Relaxed structures from a DFT study of these cases:
- TiCl4 adsorbed on methylated amorphous SiO2 (a model of SiOCH), with 2.8 Si-CH3 and 1.4 OH per nm²
- the reaction O-H* + TiCl4 → O-TiCl3* + HCl on methylated amorphous SiO2 (a model of SiOCH), with 2.8 Si-CH3 and 1.4 OH per nm²

They can include metastable forms and reference structures, such as a clean host or a free molecule. Learned potentials proposed many of the starting structures, and made any amorphous part.

A slab (C4Cl4H20O56Si29Ti), relaxed in r2SCAN+rVV10 with the first 34 atoms held:
114
Lattice="12.0481 0 0 -0.1842 12.0409 0 0 0 30" pbc="T T F"
H 6.495 8.504 6
H 1.397 2.37 6.221
H 5.891 4.253 6.189
H 11.44 11.547 6.236
O 0.269 11.59 6.618
O 0.771 2.226 6.933
O 8.161 3.645 7.092
H 10.634 4.226 7.212
Si 6.606 3.958 7.436
Si 6.571 8.685 7.449
Si 0.771 0.764 7.654
O 7.192 10.182 7.744
H 2.94 4.14 7.884
Si 9.444 3.98 8.027
O 5.941 2.668 8.148
O 7.549 7.546 8.092
O 5.076 8.57 8.086
O 2.237 0.405 8.21
O 6.488 5.182 8.481
O 9.145 0.083 8.704
O 11.695 0.874 8.784
O 9.067 5.368 8.81
O 3.884 10.753 8.875
O 9.703 2.679 8.951
Si 7.654 6.183 8.968
Si 7.948 10.878 9
Si 3.326 0.06 9.346
Si 10.2 1.178 9.301
Si 4.285 9.267 9.312
O 8.806 9.659 9.647
O 2.968 8.441 9.835
O 6.863 11.426 10.101
O 5.329 9.28 10.562
O 2.308 11.819 10.685
Si 3.009 4.3 9.328
O 3.013 5.895 9.458
O 4.473 1.163 9.66
Si 5.36 2.517 9.664
O 4.375 3.744 9.99
O 1.792 3.604 10.144
O 7.317 6.463 10.518
Si 2.852 7.021 10.575
O 6.541 2.635 10.787
O 10.323 1.092 10.906
Si 9.198 9.494 11.22
O 1.41 6.785 11.283
O 10.662 10.063 11.522
O 11.733 3.258 11.555
O 4.143 7.023 11.571
Si 1.308 3.313 11.666
O 9.024 7.978 11.723
Si 7.081 11.474 11.715
Si 10.464 2.343 11.924
O 9.036 3.161 11.872
Si 4.975 8.391 11.915
Si 7.567 2.425 12.021
Si 7.685 7.091 11.954
Si 2.014 0.289 12.137
O 7.919 0.858 12.063
O 8.168 10.363 12.102
O 1.981 1.924 12.194
O 0.319 11.839 12.36
O 6.416 7.96 12.515
O 1.7 4.571 12.639
Si 1.161 6.116 12.748
O 5.849 11.272 12.737
Si 11.435 10.621 12.825
O 3.987 9.228 12.873
O 8.019 5.963 13.035
O 2.753 11.588 13.237
O 11.701 6.107 13.349
O 0.241 9.357 13.336
O 10.74 1.828 13.425
O 7.023 2.793 13.504
H 9.2 3.885 13.747
O 1.928 7.174 13.728
Si 3.357 10.26 13.956
O 10.429 11.28 13.952
Si 1.129 8.465 14.366
Si 5.94 11.267 14.405
Si 10.232 0.728 14.483
O 9.127 4.251 14.638
Si 8.498 5.765 14.583
H 8.269 10.414 14.717
O 8.693 1.047 14.804
H 7.043 9.158 14.751
O 6.15 0.762 14.893
Si 7.288 1.907 14.88
Si 11.315 6.44 14.939
O 2.271 9.48 14.877
O 9.725 6.774 14.967
O 4.526 10.701 14.951
C 7.266 10.181 15.062
H 6.211 5.515 15.426
O 0.076 7.804 15.398
Cl 1.814 1.633 15.464
H 11.449 4.109 15.691
C 7.098 6.075 15.727
H 6.847 7.137 15.705
O 10.984 0.97 15.939
H 0.891 4.997 16.042
C 11.849 5.063 16.032
H 7.247 10.215 16.154
H 10.461 1.529 16.532
C 7.144 2.796 16.475
H 6.233 3.393 16.512
H 7.994 3.435 16.699
H 7.341 5.818 16.758
H 11.522 5.23 17.06
Cl 0.128 10.633 17.102
Ti 0.827 0.722 17.211
H 7.057 2.033 17.253
Cl 2.575 0.592 18.527
Cl 11.633 2.037 18.53

A slab (C4Cl4H20O56Si29Ti), relaxed in r2SCAN+rVV10 with the first 34 atoms held:
114
Lattice="12.0481 0 0 -0.1842 12.0409 0 0 0 30" pbc="T T F"
H 6.495 8.504 6
H 1.397 2.37 6.221
H 5.891 4.253 6.189
H 11.44 11.547 6.236
O 0.269 11.59 6.618
O 0.771 2.226 6.933
O 8.161 3.645 7.092
H 10.634 4.226 7.212
Si 6.606 3.958 7.436
Si 6.571 8.685 7.449
Si 0.771 0.764 7.654
O 7.192 10.182 7.744
H 2.94 4.14 7.884
Si 9.444 3.98 8.027
O 5.941 2.668 8.148
O 7.549 7.546 8.092
O 5.076 8.57 8.086
O 2.237 0.405 8.21
O 6.488 5.182 8.481
O 9.145 0.083 8.704
O 11.695 0.874 8.784
O 9.067 5.368 8.81
O 3.884 10.753 8.875
O 9.703 2.679 8.951
Si 7.654 6.183 8.968
Si 7.948 10.878 9
Si 3.326 0.06 9.346
Si 10.2 1.178 9.301
Si 4.285 9.267 9.312
O 8.806 9.659 9.647
O 2.968 8.441 9.835
O 6.863 11.426 10.101
O 5.329 9.28 10.562
O 2.308 11.819 10.685
Si 3.014 4.298 9.33
O 3.017 5.893 9.469
O 4.474 1.163 9.663
Si 5.367 2.515 9.67
O 4.38 3.743 9.991
O 1.798 3.599 10.147
O 7.305 6.466 10.515
Si 2.85 7.023 10.58
O 6.538 2.634 10.806
O 10.324 1.084 10.903
Si 9.198 9.483 11.214
O 1.408 6.788 11.287
O 11.727 3.254 11.546
O 10.676 10.029 11.484
O 4.133 7.036 11.587
Si 1.298 3.312 11.664
O 9.017 7.97 11.721
Si 7.09 11.472 11.716
Si 10.469 2.324 11.933
O 9.045 3.154 11.878
Si 4.971 8.403 11.919
Si 7.578 2.417 12.035
Si 7.673 7.092 11.951
Si 2.003 0.294 12.13
O 7.934 0.853 12.051
O 8.174 10.356 12.099
O 1.97 1.927 12.209
O 0.311 11.835 12.326
O 6.41 7.967 12.518
O 1.688 4.569 12.642
Si 1.157 6.114 12.749
Si 11.443 10.6 12.783
O 5.864 11.286 12.752
O 3.989 9.257 12.872
O 7.997 5.961 13.031
O 11.696 6.125 13.348
O 0.297 9.353 13.27
O 2.724 11.614 13.265
O 10.767 1.799 13.418
O 7.062 2.762 13.534
H 9.224 3.898 13.712
O 1.935 7.158 13.738
O 10.433 11.225 13.907
Si 3.354 10.281 13.958
Si 1.141 8.467 14.337
Si 5.956 11.267 14.419
Si 10.31 0.687 14.504
O 9.185 4.278 14.6
Si 8.505 5.765 14.568
H 7.019 9.123 14.738
H 8.258 10.37 14.717
O 8.758 0.996 14.796
O 6.211 0.747 14.948
Si 7.379 1.872 14.904
Si 11.299 6.479 14.929
O 2.275 9.479 14.875
O 9.709 6.807 14.95
O 4.517 10.74 14.955
C 7.254 10.139 15.061
Cl 3.121 2.569 15.385
H 6.238 5.442 15.437
O 0.057 7.856 15.369
C 7.108 6.033 15.728
H 6.821 7.087 15.704
H 11.431 4.168 15.777
O 11.115 0.898 15.888
H 0.89 5.067 16.038
H 11.848 0.317 16.107
C 11.847 5.135 16.056
H 7.239 10.164 16.154
C 7.302 2.777 16.494
H 6.39 3.366 16.586
H 8.165 3.417 16.653
H 7.372 5.786 16.756
Cl 1.694 11.684 17.047
H 11.554 5.355 17.085
Ti 2.734 1.638 17.305
H 7.283 2.018 17.279
Cl 1.332 2.86 18.419
Cl 4.567 1.454 18.453

A slab (C4Cl4H20O56Si29Ti), relaxed in r2SCAN+rVV10 with the first 34 atoms held:
114
Lattice="12.0481 0 0 -0.1842 12.0409 0 0 0 30" pbc="T T F"
H 6.495 8.504 6
H 1.397 2.37 6.221
H 5.891 4.253 6.189
H 11.44 11.547 6.236
O 0.269 11.59 6.618
O 0.771 2.226 6.933
O 8.161 3.645 7.092
H 10.634 4.226 7.212
Si 6.606 3.958 7.436
Si 6.571 8.685 7.449
Si 0.771 0.764 7.654
O 7.192 10.182 7.744
H 2.94 4.14 7.884
Si 9.444 3.98 8.027
O 5.941 2.668 8.148
O 7.549 7.546 8.092
O 5.076 8.57 8.086
O 2.237 0.405 8.21
O 6.488 5.182 8.481
O 9.145 0.083 8.704
O 11.695 0.874 8.784
O 9.067 5.368 8.81
O 3.884 10.753 8.875
O 9.703 2.679 8.951
Si 7.654 6.183 8.968
Si 7.948 10.878 9
Si 3.326 0.06 9.346
Si 10.2 1.178 9.301
Si 4.285 9.267 9.312
O 8.806 9.659 9.647
O 2.968 8.441 9.835
O 6.863 11.426 10.101
O 5.329 9.28 10.562
O 2.308 11.819 10.685
Si 3.015 4.301 9.33
O 3.02 5.896 9.467
O 4.474 1.162 9.661
Si 5.366 2.514 9.67
O 4.38 3.742 9.991
O 1.796 3.61 10.146
O 7.306 6.464 10.515
Si 2.851 7.024 10.58
O 6.535 2.625 10.81
O 10.321 1.087 10.904
Si 9.2 9.482 11.213
O 1.407 6.789 11.285
O 11.724 3.259 11.54
O 10.676 10.033 11.481
O 4.134 7.034 11.585
Si 1.295 3.318 11.661
O 9.019 7.968 11.72
Si 7.09 11.469 11.715
Si 10.464 2.333 11.928
O 9.038 3.156 11.871
Si 4.97 8.402 11.919
Si 7.576 2.413 12.038
Si 7.675 7.09 11.951
Si 2.003 0.297 12.13
O 7.933 0.847 12.07
O 8.172 10.351 12.097
O 1.97 1.931 12.196
O 0.309 11.843 12.329
O 6.41 7.964 12.517
O 1.679 4.574 12.644
Si 1.151 6.122 12.749
O 5.86 11.274 12.744
Si 11.435 10.612 12.783
O 3.983 9.253 12.87
O 8.002 5.957 13.029
O 11.688 6.132 13.347
O 0.28 9.364 13.28
O 2.73 11.615 13.258
O 10.755 1.82 13.42
O 7.069 2.765 13.538
O 1.922 7.169 13.739
H 9.217 3.887 13.753
O 10.403 11.245 13.882
Si 3.352 10.282 13.956
Si 1.131 8.481 14.343
Si 5.958 11.253 14.41
Si 10.315 0.696 14.499
O 9.163 4.279 14.636
Si 8.493 5.772 14.573
H 7.069 9.126 14.676
H 8.273 10.403 14.748
O 6.223 0.734 14.932
O 8.779 1.039 14.859
Si 7.369 1.878 14.913
Si 11.292 6.491 14.926
O 2.269 9.49 14.876
O 9.701 6.811 14.95
C 7.264 10.133 15.048
O 4.523 10.727 14.95
Cl 2.452 2.35 15.395
H 6.223 5.453 15.425
O 0.049 7.862 15.373
H 11.461 4.171 15.714
C 7.085 6.056 15.716
H 6.79 7.106 15.666
O 11.245 0.775 15.825
C 11.833 5.139 16.049
H 0.877 5.101 16.08
H 7.211 10.113 16.139
H 11.058 1.465 16.468
C 7.208 2.787 16.497
H 6.282 3.361 16.535
H 8.046 3.447 16.702
H 7.335 5.832 16.753
H 11.482 5.316 17.067
H 7.151 2.032 17.285
Ti 2.253 1.568 17.408
Cl 1.95 11.452 17.419
Cl 0.489 2.43 18.387
Cl 4.006 2.174 18.544

A slab (C4Cl4H20O56Si29Ti), relaxed in r2SCAN+rVV10 with the first 34 atoms held:
114
Lattice="12.0481 0 0 -0.1842 12.0409 0 0 0 30" pbc="T T F"
H 6.495 8.504 6
H 1.397 2.37 6.221
H 5.891 4.253 6.189
H 11.44 11.547 6.236
O 0.269 11.59 6.618
O 0.771 2.226 6.933
O 8.161 3.645 7.092
H 10.634 4.226 7.212
Si 6.606 3.958 7.436
Si 6.571 8.685 7.449
Si 0.771 0.764 7.654
O 7.192 10.182 7.744
H 2.94 4.14 7.884
Si 9.444 3.98 8.027
O 5.941 2.668 8.148
O 7.549 7.546 8.092
O 5.076 8.57 8.086
O 2.237 0.405 8.21
O 6.488 5.182 8.481
O 9.145 0.083 8.704
O 11.695 0.874 8.784
O 9.067 5.368 8.81
O 3.884 10.753 8.875
O 9.703 2.679 8.951
Si 7.654 6.183 8.968
Si 7.948 10.878 9
Si 3.326 0.06 9.346
Si 10.2 1.178 9.301
Si 4.285 9.267 9.312
O 8.806 9.659 9.647
O 2.968 8.441 9.835
O 6.863 11.426 10.101
O 5.329 9.28 10.562
O 2.308 11.819 10.685
Si 3.016 4.302 9.329
O 3.021 5.896 9.469
O 4.474 1.162 9.661
Si 5.366 2.514 9.67
O 4.381 3.742 9.991
O 1.794 3.612 10.144
O 7.306 6.463 10.516
Si 2.852 7.025 10.582
O 6.534 2.625 10.812
O 10.323 1.087 10.904
Si 9.201 9.48 11.212
O 1.409 6.793 11.289
O 11.721 3.264 11.537
O 10.681 10.025 11.475
O 4.134 7.036 11.588
Si 1.292 3.321 11.658
O 9.018 7.967 11.72
Si 7.092 11.468 11.715
Si 10.465 2.334 11.926
O 9.038 3.157 11.869
Si 4.969 8.405 11.921
Si 7.578 2.413 12.039
Si 7.674 7.089 11.952
Si 1.999 0.295 12.128
O 7.934 0.847 12.069
O 8.175 10.351 12.096
O 1.961 1.931 12.192
O 0.308 11.837 12.328
O 6.41 7.964 12.518
O 1.678 4.576 12.643
O 5.862 11.272 12.745
Si 1.153 6.125 12.752
Si 11.433 10.605 12.78
O 3.982 9.254 12.874
O 8.004 5.959 13.033
O 11.69 6.135 13.349
O 0.277 9.359 13.284
O 2.73 11.618 13.255
O 10.76 1.822 13.417
O 7.077 2.764 13.542
H 9.216 3.885 13.75
O 1.925 7.173 13.743
O 10.391 11.237 13.868
Si 3.35 10.286 13.959
Si 1.132 8.484 14.35
Si 5.961 11.252 14.411
Si 10.327 0.688 14.493
O 9.176 4.279 14.631
Si 8.498 5.769 14.576
H 7.069 9.121 14.673
H 8.272 10.398 14.755
O 6.234 0.733 14.933
O 8.792 1.034 14.858
Si 7.384 1.872 14.913
Si 11.296 6.489 14.929
O 2.264 9.501 14.882
O 9.704 6.806 14.961
C 7.263 10.127 15.05
O 4.523 10.734 14.951
Cl 2.56 2.362 15.254
H 6.227 5.44 15.423
O 0.052 7.859 15.38
H 11.53 4.158 15.662
C 7.086 6.044 15.717
H 6.788 7.093 15.67
O 11.281 0.737 15.798
C 11.852 5.128 16.039
H 0.895 5.14 16.102
H 7.206 10.102 16.141
H 11.261 1.505 16.372
C 7.231 2.781 16.498
H 6.314 3.37 16.538
H 8.076 3.433 16.7
H 7.334 5.817 16.754
H 11.463 5.258 17.051
H 7.169 2.028 17.288
Ti 2.851 2.445 17.391
Cl 3.775 4.356 17.884
Cl 4.148 0.821 18.006
Cl 0.917 2.298 18.4

A slab (C4Cl4H20O56Si29Ti), relaxed in r2SCAN+rVV10 with the first 34 atoms held:
114
Lattice="12.0481 0 0 -0.1842 12.0409 0 0 0 30" pbc="T T F"
H 6.495 8.504 6
H 1.397 2.37 6.221
H 5.891 4.253 6.189
H 11.44 11.547 6.236
O 0.269 11.59 6.618
O 0.771 2.226 6.933
O 8.161 3.645 7.092
H 10.634 4.226 7.212
Si 6.606 3.958 7.436
Si 6.571 8.685 7.449
Si 0.771 0.764 7.654
O 7.192 10.182 7.744
H 2.94 4.14 7.884
Si 9.444 3.98 8.027
O 5.941 2.668 8.148
O 7.549 7.546 8.092
O 5.076 8.57 8.086
O 2.237 0.405 8.21
O 6.488 5.182 8.481
O 9.145 0.083 8.704
O 11.695 0.874 8.784
O 9.067 5.368 8.81
O 3.884 10.753 8.875
O 9.703 2.679 8.951
Si 7.654 6.183 8.968
Si 7.948 10.878 9
Si 3.326 0.06 9.346
Si 10.2 1.178 9.301
Si 4.285 9.267 9.312
O 8.806 9.659 9.647
O 2.968 8.441 9.835
O 6.863 11.426 10.101
O 5.329 9.28 10.562
O 2.308 11.819 10.685
Si 3.015 4.3 9.33
O 3.018 5.895 9.468
O 4.474 1.163 9.663
Si 5.367 2.515 9.67
O 4.38 3.743 9.991
O 1.797 3.607 10.15
O 7.308 6.465 10.516
Si 2.852 7.024 10.581
O 6.538 2.633 10.808
O 10.328 1.087 10.903
Si 9.2 9.485 11.214
O 1.412 6.788 11.292
O 10.676 10.037 11.482
O 11.729 3.257 11.552
O 4.136 7.035 11.586
Si 1.3 3.318 11.666
O 9.021 7.971 11.72
Si 7.09 11.472 11.716
Si 10.47 2.327 11.934
O 9.045 3.154 11.876
Si 4.972 8.403 11.92
Si 7.579 2.416 12.035
Si 7.677 7.093 11.952
Si 2.005 0.294 12.128
O 7.935 0.852 12.053
O 8.172 10.354 12.098
O 1.972 1.928 12.203
O 0.315 11.837 12.338
O 6.412 7.967 12.517
O 1.691 4.572 12.649
Si 1.162 6.12 12.757
Si 11.436 10.606 12.786
O 5.862 11.284 12.75
O 3.986 9.249 12.877
O 8.004 5.964 13.034
O 0.279 9.354 13.28
O 2.736 11.612 13.252
O 10.763 1.804 13.422
O 11.701 6.125 13.358
O 7.069 2.763 13.536
H 9.22 3.895 13.727
O 1.934 7.172 13.743
O 10.418 11.238 13.897
Si 3.353 10.282 13.959
Si 1.134 8.479 14.347
Si 5.952 11.27 14.418
Si 10.298 0.693 14.508
O 9.177 4.278 14.614
Si 8.504 5.768 14.574
H 7.017 9.132 14.74
H 8.258 10.377 14.719
O 8.746 0.984 14.809
O 6.196 0.754 14.939
Si 7.372 1.871 14.907
Si 11.302 6.479 14.938
O 2.26 9.504 14.882
O 9.712 6.804 14.96
O 4.518 10.734 14.955
C 7.254 10.147 15.063
Cl 2.232 1.937 15.413
H 6.226 5.473 15.423
O 0.059 7.855 15.381
C 7.104 6.044 15.728
H 6.835 7.103 15.718
H 11.44 4.165 15.778
H 12.03 0.797 15.93
O 11.075 0.893 15.911
H 0.898 5.075 16.033
C 11.854 5.132 16.062
H 7.238 10.172 16.155
C 7.29 2.777 16.497
H 6.416 3.423 16.558
H 8.184 3.365 16.684
H 7.355 5.777 16.755
H 11.567 5.346 17.094
H 7.197 2.022 17.281
Cl 3.741 4.53 17.301
Ti 2.862 2.541 17.408
Cl 4.314 1.119 18.157
Cl 1.123 2.558 18.703

A slab (C4H20O56Si29), relaxed in r2SCAN+rVV10 with the first 34 atoms held:
109
Lattice="12.0481 0 0 -0.1842 12.0409 0 0 0 30" pbc="T T F"
H 6.495 8.504 6
H 1.397 2.37 6.221
H 5.891 4.253 6.189
H 11.44 11.547 6.236
O 0.269 11.59 6.618
O 0.771 2.226 6.933
O 8.161 3.645 7.092
H 10.634 4.226 7.212
Si 6.606 3.958 7.436
Si 6.571 8.685 7.449
Si 0.771 0.764 7.654
O 7.192 10.182 7.744
H 2.94 4.14 7.884
Si 9.444 3.98 8.027
O 5.941 2.668 8.148
O 7.549 7.546 8.092
O 5.076 8.57 8.086
O 2.237 0.405 8.21
O 6.488 5.182 8.481
O 9.145 0.083 8.704
O 11.695 0.874 8.784
O 9.067 5.368 8.81
O 3.884 10.753 8.875
O 9.703 2.679 8.951
Si 7.654 6.183 8.968
Si 7.948 10.878 9
Si 3.326 0.06 9.346
Si 10.2 1.178 9.301
Si 4.285 9.267 9.312
O 8.806 9.659 9.647
O 2.968 8.441 9.835
O 6.863 11.426 10.101
O 5.329 9.28 10.562
O 2.308 11.819 10.685
Si 3.015 4.298 9.331
O 3.012 5.893 9.468
O 4.473 1.164 9.661
Si 5.366 2.514 9.669
O 4.383 3.745 9.99
O 1.802 3.599 10.151
O 7.306 6.463 10.516
Si 2.85 7.024 10.58
O 6.536 2.625 10.808
O 10.323 1.087 10.904
Si 9.204 9.481 11.212
O 1.408 6.792 11.288
O 11.726 3.26 11.542
O 10.683 10.026 11.478
O 4.137 7.031 11.582
Si 1.298 3.314 11.666
O 9.019 7.968 11.719
Si 7.093 11.465 11.714
Si 10.465 2.334 11.926
O 9.038 3.155 11.869
Si 4.968 8.402 11.919
Si 7.577 2.412 12.036
Si 7.674 7.092 11.951
Si 2.006 0.292 12.134
O 7.931 0.846 12.069
O 8.179 10.352 12.095
O 1.965 1.928 12.213
O 0.315 11.831 12.334
O 6.409 7.964 12.517
O 1.682 4.575 12.644
O 5.863 11.26 12.741
Si 1.156 6.123 12.751
Si 11.434 10.604 12.786
O 3.975 9.247 12.869
O 8.003 5.961 13.033
O 0.269 9.352 13.293
O 2.739 11.614 13.259
O 10.756 1.82 13.418
O 11.693 6.129 13.35
O 7.07 2.764 13.536
O 1.927 7.169 13.743
H 9.204 3.884 13.75
O 10.394 11.238 13.876
Si 3.353 10.279 13.96
Si 1.133 8.478 14.352
Si 5.964 11.242 14.407
Si 10.317 0.69 14.493
O 9.161 4.276 14.633
Si 8.496 5.772 14.575
H 7.068 9.115 14.698
H 8.279 10.388 14.729
O 6.226 0.725 14.92
O 8.78 1.033 14.852
Si 7.37 1.869 14.906
Si 11.298 6.482 14.929
O 2.265 9.495 14.883
O 4.532 10.711 14.949
O 9.708 6.805 14.957
C 7.273 10.127 15.047
H 6.224 5.469 15.429
O 0.061 7.846 15.387
H 11.451 4.158 15.671
C 7.092 6.059 15.722
H 6.809 7.113 15.683
O 11.253 0.761 15.812
C 11.829 5.112 16.039
H 0.872 5.07 16.083
H 7.236 10.128 16.139
H 11.23 1.571 16.325
C 7.208 2.776 16.492
H 6.283 3.351 16.528
H 8.045 3.435 16.698
H 7.344 5.824 16.756
H 11.461 5.268 17.055
H 7.152 2.021 17.28

A slab (C4Cl3H19O56Si29Ti), relaxed in r2SCAN+rVV10 with the first 34 atoms held:
112
Lattice="12.0481 0 0 -0.1842 12.0409 0 0 0 30" pbc="T T F"
H 6.495 8.504 6
H 1.397 2.37 6.221
H 5.891 4.253 6.189
H 11.44 11.547 6.236
O 0.269 11.59 6.618
O 0.771 2.226 6.933
O 8.161 3.645 7.092
H 10.634 4.226 7.212
Si 6.606 3.958 7.436
Si 6.571 8.685 7.449
Si 0.771 0.764 7.654
O 7.192 10.182 7.744
H 2.94 4.14 7.884
Si 9.444 3.98 8.027
O 5.941 2.668 8.148
O 7.549 7.546 8.092
O 5.076 8.57 8.086
O 2.237 0.405 8.21
O 6.488 5.182 8.481
O 9.145 0.083 8.704
O 11.695 0.874 8.784
O 9.067 5.368 8.81
O 3.884 10.753 8.875
O 9.703 2.679 8.951
Si 7.654 6.183 8.968
Si 7.948 10.878 9
Si 3.326 0.06 9.346
Si 10.2 1.178 9.301
Si 4.285 9.267 9.312
O 8.806 9.659 9.647
O 2.968 8.441 9.835
O 6.863 11.426 10.101
O 5.329 9.28 10.562
O 2.308 11.819 10.685
Si 3.014 4.299 9.331
O 3.006 5.893 9.473
O 4.472 1.165 9.662
Si 5.366 2.515 9.67
O 4.384 3.747 9.989
O 1.803 3.595 10.151
O 7.308 6.463 10.517
Si 2.848 7.025 10.585
O 6.536 2.627 10.81
O 10.328 1.09 10.904
Si 9.205 9.478 11.21
O 1.408 6.796 11.299
O 11.728 3.267 11.542
O 10.689 10.017 11.466
O 4.136 7.034 11.584
Si 1.302 3.317 11.668
O 9.019 7.967 11.72
Si 7.096 11.466 11.715
Si 10.469 2.34 11.92
O 9.041 3.157 11.872
Si 4.969 8.403 11.92
Si 7.577 2.412 12.037
Si 7.673 7.091 11.954
Si 2.008 0.293 12.133
O 7.937 0.848 12.06
O 8.187 10.357 12.095
O 1.962 1.928 12.215
O 0.316 11.828 12.331
O 6.41 7.968 12.517
O 1.689 4.575 12.644
O 5.87 11.265 12.746
Si 1.158 6.122 12.762
Si 11.445 10.59 12.77
O 3.976 9.253 12.865
O 7.998 5.963 13.037
O 0.281 9.347 13.283
O 2.737 11.618 13.262
O 10.769 1.814 13.41
O 11.699 6.124 13.366
O 7.073 2.758 13.539
H 9.212 3.9 13.73
O 1.932 7.166 13.753
O 10.399 11.225 13.862
Si 3.354 10.281 13.959
Si 1.137 8.476 14.356
Si 5.964 11.245 14.414
Si 10.295 0.68 14.45
O 9.17 4.276 14.619
Si 8.5 5.77 14.579
H 7.045 9.11 14.729
H 8.274 10.366 14.723
O 8.768 0.999 14.821
O 6.22 0.729 14.928
Si 7.371 1.864 14.91
Si 11.298 6.484 14.946
O 2.268 9.496 14.879
O 4.531 10.713 14.95
O 9.707 6.809 14.956
C 7.269 10.127 15.058
H 6.233 5.446 15.444
O 0.053 7.862 15.386
C 7.1 6.04 15.735
H 6.809 7.092 15.708
O 11.198 0.829 15.803
H 11.433 4.171 15.767
H 0.871 5.079 16.103
C 11.828 5.136 16.078
H 7.247 10.147 16.15
C 7.264 2.755 16.507
H 6.351 3.345 16.579
H 8.121 3.395 16.697
H 7.362 5.798 16.766
H 11.49 5.334 17.098
H 7.22 1.988 17.284
Ti 11.518 0.417 17.489
Cl 1.008 11.123 17.577
Cl 9.546 11.454 18.254
Cl 11.896 2.257 18.611

A slab (C4Cl3H19O56Si29Ti), relaxed in r2SCAN+rVV10 with the first 34 atoms held:
112
Lattice="12.0481 0 0 -0.1842 12.0409 0 0 0 30" pbc="T T F"
H 6.495 8.504 6
H 1.397 2.37 6.221
H 5.891 4.253 6.189
H 11.44 11.547 6.236
O 0.269 11.59 6.618
O 0.771 2.226 6.933
O 8.161 3.645 7.092
H 10.634 4.226 7.212
Si 6.606 3.958 7.436
Si 6.571 8.685 7.449
Si 0.771 0.764 7.654
O 7.192 10.182 7.744
H 2.94 4.14 7.884
Si 9.444 3.98 8.027
O 5.941 2.668 8.148
O 7.549 7.546 8.092
O 5.076 8.57 8.086
O 2.237 0.405 8.21
O 6.488 5.182 8.481
O 9.145 0.083 8.704
O 11.695 0.874 8.784
O 9.067 5.368 8.81
O 3.884 10.753 8.875
O 9.703 2.679 8.951
Si 7.654 6.183 8.968
Si 7.948 10.878 9
Si 3.326 0.06 9.346
Si 10.2 1.178 9.301
Si 4.285 9.267 9.312
O 8.806 9.659 9.647
O 2.968 8.441 9.835
O 6.863 11.426 10.101
O 5.329 9.28 10.562
O 2.308 11.819 10.685
Si 3.016 4.3 9.331
O 3.015 5.894 9.468
O 4.473 1.163 9.661
Si 5.366 2.514 9.669
O 4.384 3.745 9.99
O 1.801 3.602 10.15
O 7.31 6.463 10.517
Si 2.851 7.024 10.581
O 6.535 2.623 10.809
O 10.328 1.091 10.904
Si 9.204 9.481 11.212
O 1.41 6.79 11.292
O 11.73 3.267 11.544
O 10.683 10.031 11.477
O 4.138 7.032 11.582
Si 1.304 3.318 11.668
O 9.023 7.969 11.719
Si 7.094 11.468 11.715
Si 10.467 2.344 11.918
O 9.038 3.16 11.863
Si 4.971 8.401 11.919
Si 7.578 2.412 12.035
Si 7.677 7.091 11.953
Si 2.009 0.294 12.134
O 7.94 0.847 12.064
O 8.181 10.355 12.096
O 1.967 1.928 12.207
O 0.317 11.834 12.347
O 6.413 7.967 12.516
O 1.692 4.575 12.646
O 5.866 11.27 12.744
Si 1.161 6.121 12.757
Si 11.438 10.6 12.783
O 3.983 9.247 12.871
O 8.003 5.965 13.038
O 0.266 9.351 13.298
O 2.743 11.612 13.254
O 10.752 1.823 13.411
O 11.701 6.124 13.359
O 7.077 2.76 13.538
H 9.202 3.896 13.738
O 1.933 7.173 13.742
O 10.395 11.238 13.878
Si 3.357 10.279 13.959
Si 1.136 8.475 14.356
Si 5.962 11.25 14.412
Si 10.292 0.694 14.464
O 9.159 4.275 14.626
Si 8.5 5.774 14.581
H 7.042 9.116 14.723
H 8.273 10.369 14.715
O 6.22 0.733 14.926
O 8.769 1.01 14.852
Si 7.366 1.872 14.914
Si 11.305 6.475 14.941
O 2.266 9.498 14.877
O 9.714 6.805 14.958
O 4.53 10.717 14.951
C 7.269 10.131 15.053
H 6.222 5.492 15.435
O 0.065 7.845 15.39
C 7.104 6.06 15.736
H 6.841 7.12 15.726
O 11.213 0.862 15.801
Cl 2.199 1.909 15.766
H 11.388 4.166 15.758
H 0.872 5.015 16.04
C 11.832 5.115 16.058
H 7.247 10.149 16.145
C 7.227 2.777 16.499
H 6.323 3.385 16.532
H 8.089 3.404 16.709
H 7.359 5.794 16.762
Ti 0.543 1.022 16.889
H 11.54 5.322 17.09
H 7.142 2.022 17.284
Cl 0.918 11.073 17.584
Cl -0.014 2.292 18.583
